Relaxed point defects in HgSe (P3221)

Each is one defect in a periodic cell, named by the atoms that it adds and removes. Nearby atoms may have rearranged, and its site needn't be the most stable one. Unless it was free, the lattice is the bulk crystal's, which may come from another functional.

C in place of one Se atom (CHg27Se26, charge +1, atomic moments summing to 0.6 μB), relaxed in r2SCAN+rVV10:
54
Lattice="6.4478 -3.7226 -9.7935 0 7.4453 -9.7935 6.4478 3.7226 9.7935" pbc="T T T"
Hg 5.721 4.79 -16.461
Se 7.593 5.441 -14.849
Se 5.377 1.931 -14.662
Hg 3.652 3.748 -13.004
Hg 7.875 3.669 -12.974
Se 5.531 5.484 -11.567
Se 9.658 5.473 -11.468
Se 7.495 1.724 -11.345
Hg 5.661 2.734 -9.891
Hg 9.957 2.626 -9.801
Hg 7.81 6.199 -9.846
Hg 3.611 6.41 -9.556
Hg 7.868 -1.58 -9.204
Se 4.133 4.098 -8.322
Se 10.633 7.339 -8.303
Se 6.263 0.034 -8.118
Se 8.427 3.746 -8.142
Se 6.363 7.443 -8.137
Hg 7.801 1.2 -6.454
Hg 10.037 4.837 -6.489
Hg 7.999 8.494 -6.494
Hg 3.579 1.024 -6.45
Hg 5.67 4.955 -6.419
Hg 1.443 4.623 -6.335
Se 3.366 -1.825 -4.937
Se 1.063 1.879 -4.892
Se 9.676 1.926 -4.889
Se 5.349 2.006 -4.926
Se 3.218 5.63 -4.845
Se 7.526 5.673 -4.822
Hg 5.733 0.047 -3.293
Hg 10.077 0.057 -3.179
Hg 7.785 3.736 -3.21
Hg 12.083 3.72 -3.238
Hg 5.682 7.389 -3.17
Hg 3.53 3.774 -3.037
Se 3.358 1.37 -2.015
Se 7.553 1.777 -1.615
Se 11.875 1.765 -1.634
Se 9.7 5.503 -1.611
Se 7.626 9.108 -1.601
Se 5.323 5.45 -1.523
C 2.947 0.963 -0.222
Hg 5.821 9.942 -0.064
Hg 10.078 2.52 -0.011
Hg 7.969 6.226 0.096
Hg 5.872 2.405 0.184
Se 4.161 3.658 1.602
Se 8.507 3.702 1.597
Se 6.354 7.42 1.648
Hg 5.693 4.966 3.232
Hg 3.448 1.921 3.561
Se 5.603 1.917 5.024
Hg 7.684 3.539 6.437
